Relaxed structures: Fm-3m BaF2(111) on R-3m SnSb2Te4(0001)

7 cells of BaF2(111) on 7 of SnSb2Te4(0001), with [1-32] along [41-50]; the film is strained by −0.4% and −0.4% in the plane and +0.5% along its normal. The learned potential PET-MAD placed the film on the substrate, for up to three pairs of terminations. DFT then relaxed up to 6 Å on each side of the interface, with the rest of the substrate held and the rest of the film rigid, and the same atoms of each slab alone.

The interface (42 Ba, 84 F, 28 Sb, 14 Sn and 56 Te atoms), relaxed in r2SCAN+rVV10:
224
Lattice="-2.1665 11.2573 0 -8.6659 -7.5049 0 0 0 61.44" pbc="T T F"
Te -8.664 -2.498 6.897
Te -4.331 -2.498 6.897
Te -6.498 1.255 6.897
Te -2.165 1.255 6.897
Te -8.664 5.007 6.897
Te -4.331 5.007 6.897
Te -2.165 8.76 6.897
Sb -8.662 -7.498 8.563
Sb -6.495 -3.746 8.563
Sb -8.662 0.007 8.563
Sb -4.329 0.007 8.563
Sb -6.495 3.759 8.563
Sb -2.162 3.759 8.563
Sb -4.329 7.511 8.563
Te -8.668 -5.001 10.546
Te -6.501 -1.249 10.546
Te -2.168 -1.249 10.546
Te -8.668 2.504 10.546
Te -4.335 2.504 10.546
Te -6.501 6.256 10.546
Te -2.168 6.256 10.546
Sn -8.666 -2.502 12.419
Sn -4.333 -2.502 12.419
Sn -6.499 1.251 12.419
Sn -2.167 1.251 12.419
Sn -8.666 5.003 12.419
Sn -4.333 5.003 12.419
Sn -2.167 8.756 12.419
Te -6.499 -3.752 14.3
Te -8.666 0 14.3
Te -4.333 0 14.3
Te 0 0 14.3
Te -6.499 3.752 14.3
Te -2.167 3.752 14.3
Te -4.333 7.505 14.3
Sb -8.666 -5.003 16.275
Sb -6.499 -1.251 16.275
Sb -2.167 -1.251 16.275
Sb -8.666 2.502 16.275
Sb -4.333 2.502 16.275
Sb -6.499 6.254 16.275
Sb -2.167 6.254 16.275
Te -8.666 -2.502 17.933
Te -4.333 -2.502 17.933
Te -6.499 1.251 17.933
Te -2.167 1.251 17.933
Te -8.666 5.003 17.933
Te -4.333 5.003 17.933
Te -2.167 8.756 17.933
Te -6.499 -3.752 21.009
Te -8.666 0 21.009
Te -4.333 0 21.009
Te 0 0 21.009
Te -6.499 3.752 21.009
Te -2.167 3.752 21.009
Te -4.333 7.505 21.009
Sb -8.666 -5.003 22.667
Sb -6.499 -1.251 22.667
Sb -2.167 -1.251 22.667
Sb -8.666 2.502 22.667
Sb -4.333 2.502 22.667
Sb -6.499 6.254 22.667
Sb -2.167 6.254 22.667
Te -8.666 -2.502 24.642
Te -4.333 -2.502 24.642
Te -6.499 1.251 24.642
Te -2.167 1.251 24.642
Te -8.666 5.003 24.642
Te -4.333 5.003 24.642
Te -2.167 8.756 24.642
Sn -6.499 -3.752 26.522
Sn -8.666 0 26.522
Sn -4.333 0 26.522
Sn 0 0 26.522
Sn -6.499 3.752 26.522
Sn -2.167 3.752 26.522
Sn -4.333 7.505 26.522
Te -8.657 -5.004 28.408
Te -2.171 -1.254 28.424
Te -6.498 -1.249 28.411
Te -8.675 2.504 28.419
Te -4.333 2.494 28.418
Te -6.502 6.244 28.422
Te -2.172 6.251 28.38
Sb -8.672 -2.514 30.419
Sb -4.32 -2.498 30.361
Sb -6.505 1.234 30.366
Sb -2.188 1.263 30.363
Sb -8.673 5.005 30.392
Sb -4.345 5.022 30.41
Sb -2.153 8.765 30.403
Te -6.523 -3.736 32.041
Te -4.327 0.012 32.013
Te -6.486 3.76 32.027
Te -2.171 11.231 32.032
Te -8.667 0 32.062
Te -2.157 3.758 32.065
Te -4.346 7.5 32.055
F -8.484 -1.827 34.987
F -0.448 1.426 35.007
F -7.872 2.472 34.992
F -3.861 4.089 34.993
F -7.227 6.76 35.004
F -3.202 8.392 35.011
F -4.467 -0.214 35.115
Ba -7.555 -4.133 35.818
Ba -3.524 -2.537 35.832
Ba -6.953 0.153 35.825
Ba -2.914 1.774 35.827
Ba -10.336 2.842 35.824
Ba -6.321 4.442 35.827
Ba -2.293 6.05 35.798
F -6.013 -2.178 36.743
F -1.976 -0.554 36.743
F -9.418 0.507 36.74
F -5.398 2.124 36.744
F -1.37 3.737 36.739
F -8.794 4.804 36.745
F -4.759 6.405 36.742
F -7.558 -4.133 38.468
F -3.53 -2.528 38.468
F -6.942 0.154 38.465
F -2.913 1.768 38.465
F -10.339 2.836 38.471
F -6.318 4.445 38.475
F -2.293 6.052 38.454
Ba -6.009 -2.168 39.385
Ba -1.984 -0.558 39.385
Ba -9.415 0.511 39.385
Ba -5.391 2.12 39.386
Ba -1.366 3.732 39.384
Ba -8.794 4.803 39.388
Ba -4.767 6.407 39.386
F -8.484 -1.81 40.292
F -4.461 -0.202 40.292
F -0.437 1.406 40.292
F -7.865 2.478 40.292
F -3.842 4.087 40.292
F -7.246 6.767 40.292
F -3.223 8.375 40.292
F -6.009 -2.166 42.064
F -1.986 -0.558 42.064
F -9.413 0.514 42.064
F -5.39 2.122 42.064
F -1.367 3.73 42.064
F -8.794 4.803 42.064
F -4.771 6.411 42.064
Ba -8.485 -1.809 42.964
Ba -4.461 -0.201 42.964
Ba -0.438 1.407 42.964
Ba -7.866 2.479 42.964
Ba -3.842 4.088 42.964
Ba -7.247 6.768 42.964
Ba -3.223 8.376 42.964
F -7.556 -4.133 43.863
F -3.532 -2.525 43.863
F -6.937 0.156 43.863
F -2.913 1.764 43.863
F -10.341 2.836 43.863
F -6.318 4.444 43.863
F -2.294 6.052 43.863
F -8.485 -1.809 45.636
F -4.462 -0.201 45.636
F -0.438 1.408 45.636
F -7.866 2.48 45.636
F -3.842 4.088 45.636
F -7.247 6.768 45.636
F -3.224 8.376 45.636
Ba -7.556 -4.132 46.535
Ba -3.533 -2.524 46.535
Ba -6.937 0.157 46.535
Ba -2.914 1.765 46.535
Ba -10.342 2.837 46.535
Ba -6.318 4.445 46.535
Ba -2.295 6.053 46.535
F -6.008 -2.168 47.434
F -1.985 -0.559 47.434
F -9.413 0.513 47.434
F -5.389 2.121 47.434
F -1.366 3.729 47.434
F -8.794 4.801 47.434
F -4.77 6.41 47.434
F -7.556 -4.132 49.207
F -3.533 -2.524 49.207
F -6.937 0.157 49.207
F -2.914 1.765 49.207
F -10.342 2.837 49.207
F -6.319 4.445 49.207
F -2.295 6.053 49.207
Ba -6.01 -2.17 50.117
Ba -1.987 -0.562 50.117
Ba -9.415 0.51 50.117
Ba -5.391 2.118 50.117
Ba -1.368 3.726 50.117
Ba -8.796 4.799 50.117
Ba -4.772 6.407 50.117
F -8.485 -1.809 51.036
F -4.462 -0.201 51.036
F -0.438 1.407 51.036
F -7.866 2.479 51.036
F -3.842 4.088 51.036
F -7.247 6.768 51.036
F -3.224 8.376 51.036
F -6.005 -2.17 52.769
F -1.982 -0.561 52.769
F -9.41 0.511 52.769
F -5.386 2.119 52.769
F -1.363 3.727 52.769
F -8.791 4.799 52.769
F -4.767 6.407 52.769
Ba -8.481 -1.815 53.686
Ba -4.458 -0.207 53.686
Ba -0.434 1.401 53.686
Ba -7.862 2.473 53.686
Ba -3.839 4.082 53.686
Ba -7.243 6.762 53.686
Ba -3.22 8.37 53.686
F -7.552 -4.134 54.526
F -3.529 -2.526 54.526
F -6.933 0.154 54.526
F -2.91 1.762 54.526
F -10.338 2.834 54.526
F -6.314 4.442 54.526
F -2.291 6.051 54.526

The strained slab of Fm-3m BaF2(111) alone (42 Ba and 84 F atoms), relaxed in r2SCAN+rVV10:
126
Lattice="-2.1665 11.2573 0 -8.6659 -7.5049 0 0 0 33.6" pbc="T T F"
F -8.484 -1.814 7.026
F -4.46 -0.206 7.027
F -0.437 1.403 7.025
F -7.864 2.474 7.025
F -3.842 4.082 7.025
F -7.246 6.764 7.026
F -3.222 8.371 7.026
Ba -7.558 -4.137 7.864
Ba -3.534 -2.529 7.866
Ba -6.94 0.15 7.865
Ba -2.916 1.759 7.864
Ba -10.344 2.831 7.864
Ba -6.321 4.438 7.864
Ba -2.297 6.047 7.865
F -6.008 -2.171 8.782
F -1.984 -0.562 8.782
F -9.414 0.51 8.781
F -5.39 2.117 8.781
F -1.367 3.724 8.781
F -8.794 4.798 8.782
F -4.77 6.405 8.782
F -7.554 -4.132 10.513
F -3.531 -2.525 10.512
F -6.936 0.156 10.513
F -2.914 1.764 10.512
F -10.341 2.837 10.514
F -6.318 4.446 10.512
F -2.293 6.052 10.512
Ba -6.008 -2.168 11.433
Ba -1.986 -0.559 11.431
Ba -9.413 0.514 11.433
Ba -5.389 2.122 11.431
Ba -1.365 3.729 11.432
Ba -8.793 4.802 11.432
Ba -4.771 6.41 11.432
F -8.483 -1.809 12.342
F -4.46 -0.201 12.342
F -0.436 1.407 12.342
F -7.864 2.479 12.342
F -3.841 4.087 12.342
F -7.245 6.768 12.342
F -3.222 8.376 12.342
F -6.008 -2.165 14.114
F -1.984 -0.557 14.114
F -9.412 0.515 14.114
F -5.389 2.123 14.114
F -1.366 3.731 14.114
F -8.793 4.803 14.114
F -4.77 6.412 14.114
Ba -8.484 -1.808 15.014
Ba -4.46 -0.2 15.014
Ba -0.437 1.408 15.014
Ba -7.865 2.48 15.014
Ba -3.841 4.088 15.014
Ba -7.246 6.769 15.014
Ba -3.222 8.377 15.014
F -7.555 -4.132 15.913
F -3.531 -2.524 15.913
F -6.936 0.156 15.913
F -2.912 1.764 15.913
F -10.34 2.837 15.913
F -6.317 4.445 15.913
F -2.293 6.053 15.913
F -8.484 -1.808 17.685
F -4.46 -0.2 17.685
F -0.437 1.408 17.685
F -7.865 2.481 17.685
F -3.841 4.089 17.685
F -7.246 6.769 17.685
F -3.223 8.377 17.685
Ba -7.555 -4.131 18.585
Ba -3.532 -2.523 18.585
Ba -6.936 0.157 18.585
Ba -2.913 1.765 18.585
Ba -10.341 2.838 18.585
Ba -6.317 4.446 18.585
Ba -2.294 6.054 18.585
F -6.007 -2.167 19.484
F -1.984 -0.558 19.484
F -9.412 0.514 19.484
F -5.388 2.122 19.484
F -1.365 3.73 19.484
F -8.793 4.802 19.484
F -4.769 6.41 19.484
F -7.555 -4.131 21.257
F -3.532 -2.523 21.257
F -6.936 0.158 21.257
F -2.913 1.766 21.257
F -10.341 2.838 21.257
F -6.317 4.446 21.257
F -2.294 6.054 21.257
Ba -6.009 -2.169 22.167
Ba -1.986 -0.561 22.167
Ba -9.414 0.511 22.167
Ba -5.39 2.119 22.167
Ba -1.367 3.727 22.167
Ba -8.795 4.799 22.167
Ba -4.771 6.407 22.167
F -8.484 -1.808 23.086
F -4.46 -0.2 23.086
F -0.437 1.408 23.086
F -7.865 2.48 23.086
F -3.841 4.088 23.086
F -7.246 6.769 23.086
F -3.223 8.377 23.086
F -6.004 -2.169 24.818
F -1.981 -0.561 24.818
F -9.409 0.511 24.818
F -5.385 2.12 24.818
F -1.362 3.728 24.818
F -8.79 4.8 24.818
F -4.766 6.408 24.818
Ba -8.48 -1.814 25.736
Ba -4.457 -0.206 25.736
Ba -0.433 1.402 25.736
Ba -7.861 2.474 25.736
Ba -3.838 4.082 25.736
Ba -7.242 6.763 25.736
Ba -3.219 8.371 25.736
F -7.551 -4.134 26.575
F -3.528 -2.526 26.575
F -6.932 0.155 26.575
F -2.909 1.763 26.575
F -10.337 2.835 26.575
F -6.313 4.443 26.575
F -2.29 6.051 26.575
